Relaxed structures from a DFT study of the Si vacancy on Ni/Si-terminated fluorite NiSi2(331)

They can include metastable forms and reference structures, such as a clean host or a free molecule. Learned potentials proposed many of the starting structures, and made any amorphous part.

A slab (Ni24Si44), relaxed in r2SCAN with the first 30 atoms held:
68
Lattice="5.7128 -8.3005 0 5.7128 8.3005 0 0 0 24" pbc="T T F"
Ni 3.808 -3.495 6.5
Ni 7.617 -3.495 6.5
Ni 5.713 4.806 6.5
Si 1.904 -2.184 6.809
Si 5.713 -2.184 6.809
Si 9.521 -2.184 6.809
Si 1.904 0.437 7.427
Si 5.713 0.437 7.427
Si 9.521 0.437 7.427
Ni 5.713 -6.553 7.736
Ni 3.809 1.748 7.736
Ni 7.617 1.747 7.736
Si 3.808 -5.242 8.045
Si 7.617 -5.242 8.045
Si 5.713 3.058 8.045
Si 3.809 -2.621 8.662
Si 7.617 -2.621 8.662
Si 5.713 5.679 8.662
Ni 1.904 -1.311 8.971
Ni 5.713 -1.311 8.971
Ni 9.521 -1.311 8.971
Si 0 0 9.28
Si 3.808 0 9.28
Si 7.617 0 9.28
Si 5.713 -5.679 9.898
Si 3.809 2.621 9.898
Si 7.617 2.621 9.898
Ni 3.808 -4.369 10.207
Ni 7.617 -4.369 10.207
Ni 5.713 3.932 10.207
Si 5.713 -3.066 10.489
Si 3.808 5.235 10.489
Si 7.617 5.237 10.495
Si 1.904 -0.405 11.117
Si 5.714 -0.413 11.118
Si 9.521 -0.413 11.118
Ni 5.705 -7.4 11.437
Ni 3.816 0.9 11.437
Ni 7.617 0.908 11.461
Si 1.904 2.205 11.806
Si 5.7 2.224 11.816
Si 9.534 2.223 11.816
Si 3.805 -3.487 12.392
Si 7.617 -3.475 12.38
Si 5.716 4.813 12.392
Ni 1.904 -2.17 12.566
Ni 5.707 -2.174 12.569
Ni 9.527 -2.174 12.569
Si 3.793 -0.889 12.956
Si 7.617 -0.902 12.957
Si 5.729 7.412 12.955
Si 5.739 -6.506 13.701
Si 3.782 1.795 13.701
Si 7.617 1.788 13.684
Ni 3.786 -5.171 13.929
Ni 7.617 -5.147 13.876
Ni 5.735 3.13 13.929
Si 5.715 -3.848 14.292
Si 3.806 4.452 14.292
Si 7.617 4.483 14.282
Si 1.904 -1.425 14.841
Si 5.709 -1.408 14.808
Si 9.524 -1.408 14.808
Ni 3.829 -0.103 14.996
Ni 7.617 -0.078 15.013
Ni 5.692 8.197 14.996
Si 5.698 1.238 15.326
Si 9.536 1.238 15.326

A slab (Ni24Si44), relaxed in r2SCAN with the first 30 atoms held:
68
Lattice="5.7128 -8.3005 0 5.7128 8.3005 0 0 0 24" pbc="T T F"
Ni 3.808 -3.495 6.5
Ni 7.617 -3.495 6.5
Ni 5.713 4.806 6.5
Si 1.904 -2.184 6.809
Si 5.713 -2.184 6.809
Si 9.521 -2.184 6.809
Si 1.904 0.437 7.427
Si 5.713 0.437 7.427
Si 9.521 0.437 7.427
Ni 5.713 -6.553 7.736
Ni 3.809 1.748 7.736
Ni 7.617 1.747 7.736
Si 3.808 -5.242 8.045
Si 7.617 -5.242 8.045
Si 5.713 3.058 8.045
Si 3.809 -2.621 8.662
Si 7.617 -2.621 8.662
Si 5.713 5.679 8.662
Ni 1.904 -1.311 8.971
Ni 5.713 -1.311 8.971
Ni 9.521 -1.311 8.971
Si 0 0 9.28
Si 3.808 0 9.28
Si 7.617 0 9.28
Si 5.713 -5.679 9.898
Si 3.809 2.621 9.898
Si 7.617 2.621 9.898
Ni 3.808 -4.369 10.207
Ni 7.617 -4.369 10.207
Ni 5.713 3.932 10.207
Si 5.709 -3.067 10.486
Si 3.809 5.246 10.53
Si 7.621 5.234 10.486
Si 1.898 -0.417 11.12
Si 5.719 -0.417 11.12
Si 9.521 -0.451 11.17
Ni 5.707 -7.405 11.431
Ni 3.809 0.901 11.45
Ni 7.623 0.896 11.431
Si 1.892 2.208 11.779
Si 5.726 2.209 11.779
Si 9.521 2.229 11.792
Si 3.809 -3.486 12.379
Si 7.603 -3.492 12.41
Si 5.727 4.809 12.41
Ni 1.918 -2.174 12.551
Ni 5.699 -2.174 12.551
Ni 9.521 -2.211 12.675
Si 3.809 -0.905 12.965
Si 7.616 -0.896 12.988
Si 5.714 7.405 12.989
Si 5.669 -6.518 13.64
Si 7.661 1.783 13.641
Si 3.809 1.782 13.655
Ni 7.581 -5.238 13.91
Ni 3.809 -5.148 13.938
Ni 5.749 3.063 13.91
Si 3.808 4.316 14.177
Si 5.717 -3.824 14.271
Si 7.613 4.477 14.271
Si 1.879 -1.39 14.807
Si 5.738 -1.39 14.807
Ni 3.809 -0.055 15.013
Ni 0.011 0.002 15.011
Ni 7.607 0.002 15.011
Si 1.911 1.212 15.336
Si 5.707 1.212 15.336
Si 9.521 1.249 15.282

A slab (Ni24Si44), relaxed in r2SCAN with the first 30 atoms held:
68
Lattice="5.7128 -8.3005 0 5.7128 8.3005 0 0 0 24" pbc="T T F"
Ni 3.808 -3.495 6.5
Ni 7.617 -3.495 6.5
Ni 5.713 4.806 6.5
Si 1.904 -2.184 6.809
Si 5.713 -2.184 6.809
Si 9.521 -2.184 6.809
Si 1.904 0.437 7.427
Si 5.713 0.437 7.427
Si 9.521 0.437 7.427
Ni 5.713 -6.553 7.736
Ni 3.809 1.748 7.736
Ni 7.617 1.747 7.736
Si 3.808 -5.242 8.045
Si 7.617 -5.242 8.045
Si 5.713 3.058 8.045
Si 3.809 -2.621 8.662
Si 7.617 -2.621 8.662
Si 5.713 5.679 8.662
Ni 1.904 -1.311 8.971
Ni 5.713 -1.311 8.971
Ni 9.521 -1.311 8.971
Si 0 0 9.28
Si 3.808 0 9.28
Si 7.617 0 9.28
Si 5.713 -5.679 9.898
Si 3.809 2.621 9.898
Si 7.617 2.621 9.898
Ni 3.808 -4.369 10.207
Ni 7.617 -4.369 10.207
Ni 5.713 3.932 10.207
Si 5.72 -3.064 10.503
Si 3.808 5.235 10.546
Si 7.61 5.237 10.503
Si 1.907 -0.403 11.109
Si 5.71 -0.403 11.109
Si 9.521 -0.435 11.132
Ni 5.705 -7.405 11.447
Ni 3.808 0.903 11.427
Ni 7.625 0.896 11.447
Si 1.913 2.22 11.775
Si 5.704 2.22 11.774
Si 9.521 2.219 11.797
Si 3.808 -3.466 12.396
Si 7.606 -3.483 12.409
Si 5.723 4.818 12.409
Ni 9.521 -2.177 12.646
Ni 1.923 -2.143 12.565
Ni 5.693 -2.143 12.565
Si 3.808 -0.863 12.965
Si 7.605 -0.903 12.976
Si 5.724 7.398 12.977
Si 5.691 -6.508 13.653
Si 3.808 1.802 13.664
Si 7.638 1.792 13.653
Ni 3.808 -5.155 13.93
Ni 7.558 -5.236 13.867
Ni 5.77 3.064 13.867
Si 5.742 -3.822 14.268
Si 7.587 4.478 14.268
Si 9.521 -1.2 14.741
Si 1.898 -1.362 14.815
Si 5.718 -1.361 14.815
Ni 3.808 -0.081 15.028
Ni 0.019 -0.002 15.02
Ni 7.597 -0.002 15.019
Si 1.938 1.261 15.329
Si 5.678 1.261 15.329
Si 9.521 1.253 15.312

A slab (Ni24Si44), relaxed in r2SCAN with the first 30 atoms held:
68
Lattice="5.7128 -8.3005 0 5.7128 8.3005 0 0 0 24" pbc="T T F"
Ni 3.808 -3.495 6.5
Ni 7.617 -3.495 6.5
Ni 5.713 4.806 6.5
Si 1.904 -2.184 6.809
Si 5.713 -2.184 6.809
Si 9.521 -2.184 6.809
Si 1.904 0.437 7.427
Si 5.713 0.437 7.427
Si 9.521 0.437 7.427
Ni 5.713 -6.553 7.736
Ni 3.809 1.748 7.736
Ni 7.617 1.747 7.736
Si 3.808 -5.242 8.045
Si 7.617 -5.242 8.045
Si 5.713 3.058 8.045
Si 3.809 -2.621 8.662
Si 7.617 -2.621 8.662
Si 5.713 5.679 8.662
Ni 1.904 -1.311 8.971
Ni 5.713 -1.311 8.971
Ni 9.521 -1.311 8.971
Si 0 0 9.28
Si 3.808 0 9.28
Si 7.617 0 9.28
Si 5.713 -5.679 9.898
Si 3.809 2.621 9.898
Si 7.617 2.621 9.898
Ni 3.808 -4.369 10.207
Ni 7.617 -4.369 10.207
Ni 5.713 3.932 10.207
Si 5.71 -3.059 10.504
Si 3.809 5.233 10.508
Si 7.619 5.242 10.504
Si 1.892 -0.415 11.113
Si 5.725 -0.415 11.113
Si 9.522 -0.402 11.126
Ni 3.809 0.88 11.383
Ni 5.705 -7.392 11.456
Ni 7.625 0.909 11.456
Si 1.893 2.226 11.818
Si 5.725 2.226 11.818
Si 9.521 2.227 11.836
Si 3.808 -3.48 12.389
Si 7.604 -3.479 12.392
Si 5.726 4.822 12.391
Ni 1.917 -2.158 12.584
Ni 5.7 -2.158 12.585
Ni 9.521 -2.17 12.59
Si 3.808 -0.873 12.99
Si 7.601 -0.887 12.975
Si 5.729 7.413 12.974
Si 3.81 1.727 13.459
Si 5.748 -6.477 13.739
Si 7.581 1.822 13.74
Ni 3.808 -5.151 13.919
Ni 7.665 -5.144 13.928
Ni 5.665 3.157 13.927
Si 5.718 -3.824 14.296
Si 7.61 4.476 14.296
Si 3.809 4.526 14.366
Si 9.524 -1.372 14.84
Si 1.921 -1.387 14.853
Si 5.693 -1.381 14.852
Ni 7.642 -0.089 15.009
Ni 3.803 0.018 15.01
Ni 5.692 8.214 15.008
Si 9.522 1.267 15.336
Si 3.81 2.461 15.646

A slab (Ni24Si44), relaxed in r2SCAN with the first 30 atoms held:
68
Lattice="5.7128 -8.3005 0 5.7128 8.3005 0 0 0 24" pbc="T T F"
Ni 3.808 -3.495 6.5
Ni 7.617 -3.495 6.5
Ni 5.713 4.806 6.5
Si 1.904 -2.184 6.809
Si 5.713 -2.184 6.809
Si 9.521 -2.184 6.809
Si 1.904 0.437 7.427
Si 5.713 0.437 7.427
Si 9.521 0.437 7.427
Ni 5.713 -6.553 7.736
Ni 3.809 1.748 7.736
Ni 7.617 1.747 7.736
Si 3.808 -5.242 8.045
Si 7.617 -5.242 8.045
Si 5.713 3.058 8.045
Si 3.809 -2.621 8.662
Si 7.617 -2.621 8.662
Si 5.713 5.679 8.662
Ni 1.904 -1.311 8.971
Ni 5.713 -1.311 8.971
Ni 9.521 -1.311 8.971
Si 0 0 9.28
Si 3.808 0 9.28
Si 7.617 0 9.28
Si 5.713 -5.679 9.898
Si 3.809 2.621 9.898
Si 7.617 2.621 9.898
Ni 3.808 -4.369 10.207
Ni 7.617 -4.369 10.207
Ni 5.713 3.932 10.207
Si 5.716 -3.06 10.495
Si 3.809 5.225 10.484
Si 7.614 5.241 10.495
Si 1.91 -0.388 11.125
Si 5.708 -0.388 11.125
Si 9.522 -0.405 11.107
Ni 5.704 -7.389 11.443
Ni 3.809 0.883 11.372
Ni 7.626 0.912 11.443
Si 9.521 2.234 11.795
Si 1.96 2.204 11.866
Si 5.657 2.204 11.866
Si 3.808 -3.457 12.391
Si 7.62 -3.492 12.387
Si 5.709 4.808 12.387
Ni 9.521 -2.174 12.546
Ni 1.907 -2.16 12.571
Ni 5.71 -2.16 12.571
Si 7.623 -0.895 12.95
Si 3.809 -0.806 12.985
Si 5.707 7.406 12.95
Si 5.703 -6.505 13.651
Si 7.627 1.795 13.651
Ni 3.809 -5.159 13.924
Ni 7.54 -5.128 13.948
Ni 5.79 3.172 13.947
Si 5.696 -3.805 14.286
Si 3.808 4.423 14.269
Si 7.633 4.496 14.286
Si 1.897 -1.371 14.813
Si 5.72 -1.371 14.813
Si 9.521 -1.406 14.779
Ni 7.606 -0.041 14.993
Ni 5.724 8.26 14.993
Ni 3.809 -0.126 15.083
Si 2.002 1.231 15.11
Si 5.616 1.231 15.111
Si 9.521 1.22 15.322

A slab (Ni24Si44), relaxed in r2SCAN with the first 30 atoms held:
68
Lattice="5.7128 -8.3005 0 5.7128 8.3005 0 0 0 24" pbc="T T F"
Ni 3.808 -3.495 6.5
Ni 7.617 -3.495 6.5
Ni 5.713 4.806 6.5
Si 1.904 -2.184 6.809
Si 5.713 -2.184 6.809
Si 9.521 -2.184 6.809
Si 1.904 0.437 7.427
Si 5.713 0.437 7.427
Si 9.521 0.437 7.427
Ni 5.713 -6.553 7.736
Ni 3.809 1.748 7.736
Ni 7.617 1.747 7.736
Si 3.808 -5.242 8.045
Si 7.617 -5.242 8.045
Si 5.713 3.058 8.045
Si 3.809 -2.621 8.662
Si 7.617 -2.621 8.662
Si 5.713 5.679 8.662
Ni 1.904 -1.311 8.971
Ni 5.713 -1.311 8.971
Ni 9.521 -1.311 8.971
Si 0 0 9.28
Si 3.808 0 9.28
Si 7.617 0 9.28
Si 5.713 -5.679 9.898
Si 3.809 2.621 9.898
Si 7.617 2.621 9.898
Ni 3.808 -4.369 10.207
Ni 7.617 -4.369 10.207
Ni 5.713 3.932 10.207
Si 5.716 -3.06 10.495
Si 3.808 5.225 10.483
Si 7.614 5.241 10.495
Si 1.91 -0.388 11.125
Si 5.707 -0.388 11.125
Si 9.521 -0.405 11.107
Ni 5.704 -7.389 11.442
Ni 3.808 0.883 11.373
Ni 7.626 0.911 11.442
Si 9.521 2.233 11.795
Si 1.96 2.204 11.866
Si 5.657 2.204 11.865
Si 3.809 -3.458 12.391
Si 7.621 -3.493 12.387
Si 5.709 4.808 12.387
Ni 9.521 -2.174 12.545
Ni 1.907 -2.161 12.571
Ni 5.71 -2.161 12.571
Si 7.623 -0.895 12.95
Si 5.707 7.405 12.95
Si 3.809 -0.807 12.985
Si 5.704 -6.506 13.65
Si 7.626 1.795 13.65
Ni 3.809 -5.16 13.924
Ni 7.541 -5.129 13.948
Ni 5.789 3.171 13.948
Si 5.696 -3.806 14.286
Si 3.809 4.423 14.269
Si 7.633 4.495 14.286
Si 1.897 -1.371 14.812
Si 5.72 -1.371 14.812
Si 9.521 -1.407 14.778
Ni 7.606 -0.041 14.993
Ni 5.724 8.259 14.993
Ni 3.809 -0.127 15.083
Si 2.001 1.229 15.11
Si 5.616 1.229 15.11
Si 9.521 1.218 15.322
